Relaxed structures: Ag3InAl2Se6

Hydrostatic pressure was applied to Ag3InAl2Se6. The atoms and the lattice relaxed at each pressure.

Ag3InAl2Se6 (I-4), relaxed in PBEsol (VASP):
{"group": "I-4", "cell": {"a": 5.959, "c": 33.963}, "sites": [["Ag", "2a", 0, 0, 0], ["Ag", "2c", 0, 0.5, 0.25], ["Ag", "4e", 0, 0, 0.3361], ["Ag", "4f", 0, 0.5, 0.5794], ["Al", "2b", 0, 0, 0.5], ["Al", "2d", 0, 0.5, 0.75], ["Al", "4f", 0, 0.5, 0.0806], ["In", "4e", 0, 0, 0.1659], ["Se", "8g", 0.2197, 0.7484, 0.46], ["Se", "8g", 0.2331, 0.2624, 0.7098], ["Se", "8g", 0.2335, 0.739, 0.1202]]}

Ag3InAl2Se6 (I-4), at 2 GPa, relaxed in r2SCAN (VASP):
{"group": "I-4", "cell": {"a": 5.99, "c": 33.274}, "sites": [["Ag", "2b", 0, 0, 0.5], ["Ag", "2d", 0, 0.5, 0.75], ["Ag", "4e", 0, 0, 0.1632], ["Ag", "4f", 0, 0.5, 0.0791], ["Al", "2a", 0, 0, 0], ["Al", "2c", 0, 0.5, 0.25], ["Al", "4f", 0, 0.5, 0.5804], ["In", "4e", 0, 0, 0.3339], ["Se", "8g", 0.2134, 0.7483, 0.9601], ["Se", "8g", 0.227, 0.7393, 0.6199], ["Se", "8g", 0.2316, 0.2672, 0.2099]]}

Ag3InAl2Se6 (I-4), at 2 GPa, relaxed in PBEsol (VASP):
{"group": "I-4", "cell": {"a": 5.904, "c": 33.513}, "sites": [["Ag", "2a", 0, 0, 0], ["Ag", "2c", 0, 0.5, 0.25], ["Ag", "4e", 0, 0, 0.3365], ["Ag", "4f", 0, 0.5, 0.5792], ["Al", "2b", 0, 0, 0.5], ["Al", "2d", 0, 0.5, 0.75], ["Al", "4f", 0, 0.5, 0.0808], ["In", "4e", 0, 0, 0.1662], ["Se", "8g", 0.2203, 0.748, 0.46], ["Se", "8g", 0.2322, 0.2605, 0.7098], ["Se", "8g", 0.2341, 0.7402, 0.1202]]}

Ag3InAl2Se6 (I-4), at 4 GPa, relaxed in r2SCAN (VASP):
{"group": "I-4", "cell": {"a": 5.947, "c": 32.791}, "sites": [["Ag", "2b", 0, 0, 0.5], ["Ag", "2d", 0, 0.5, 0.75], ["Ag", "4e", 0, 0, 0.1626], ["Ag", "4f", 0, 0.5, 0.0789], ["Al", "2a", 0, 0, 0], ["Al", "2c", 0, 0.5, 0.25], ["Al", "4f", 0, 0.5, 0.5805], ["In", "4e", 0, 0, 0.3335], ["Se", "8g", 0.2142, 0.748, 0.9601], ["Se", "8g", 0.2275, 0.7407, 0.6199], ["Se", "8g", 0.2304, 0.2648, 0.2099]]}

Ag3InAl2Se6 (I-4), at 4 GPa, relaxed in PBEsol (VASP):
{"group": "I-4", "cell": {"a": 5.862, "c": 33.073}, "sites": [["Ag", "2a", 0, 0, 0], ["Ag", "2c", 0, 0.5, 0.25], ["Ag", "4e", 0, 0, 0.3373], ["Ag", "4f", 0, 0.5, 0.5788], ["Al", "2b", 0, 0, 0.5], ["Al", "2d", 0, 0.5, 0.75], ["Al", "4f", 0, 0.5, 0.081], ["In", "4e", 0, 0, 0.1668], ["Se", "8g", 0.2202, 0.7474, 0.46], ["Se", "8g", 0.2305, 0.2582, 0.7098], ["Se", "8g", 0.234, 0.7425, 0.1201]]}

Ag3InAl2Se6 (I-4), at 6 GPa, relaxed in r2SCAN (VASP):
{"group": "I-4", "cell": {"a": 5.917, "c": 32.27}, "sites": [["Ag", "2a", 0, 0, 0], ["Ag", "2c", 0, 0.5, 0.25], ["Ag", "4e", 0, 0, 0.3385], ["Ag", "4f", 0, 0.5, 0.5785], ["Al", "2b", 0, 0, 0.5], ["Al", "2d", 0, 0.5, 0.75], ["Al", "4f", 0, 0.5, 0.0808], ["In", "4e", 0, 0, 0.1674], ["Se", "8g", 0.2145, 0.7476, 0.4601], ["Se", "8g", 0.227, 0.7432, 0.1198], ["Se", "8g", 0.2282, 0.2618, 0.7098]]}

Ag3InAl2Se6 (I-4), at 6 GPa, relaxed in PBEsol (VASP):
{"group": "I-4", "cell": {"a": 5.829, "c": 32.608}, "sites": [["Ag", "2a", 0, 0, 0], ["Ag", "2c", 0, 0.5, 0.25], ["Ag", "4e", 0, 0, 0.3388], ["Ag", "4f", 0, 0.5, 0.5781], ["Al", "2b", 0, 0, 0.5], ["Al", "2d", 0, 0.5, 0.75], ["Al", "4f", 0, 0.5, 0.0815], ["In", "4e", 0, 0, 0.168], ["Se", "8g", 0.2195, 0.7465, 0.46], ["Se", "8g", 0.2273, 0.2545, 0.7098], ["Se", "8g", 0.2327, 0.7465, 0.12]]}
